Relaxed crystal structures

ScInTe3 (C2/m), relaxed in r2SCAN+rVV10:
{"group": "C2/m", "cell": {"a": 18.512, "b": 4.336, "c": 8.428, "beta": 102.28}, "sites": [["In", "4i", 0.0866, 0, 0.8186], ["Sc", "4i", 0.334, 0, 0.6734], ["Te", "4i", 0.1865, 0, 0.1123], ["Te", "4i", 0.5072, 0, 0.2557], ["Te", "4i", 0.8294, 0, 0.4309]]}

InSiTe3 (P63/mcm), relaxed in r2SCAN+rVV10:
{"group": "P6_3/mcm", "cell": {"a": 7.06, "c": 16.021}, "sites": [["In", "4d", "1/3", "2/3", 0], ["Si", "4e", 0, 0, 0.0722], ["Te", "12k", 0.3395, 0, 0.1182]]}
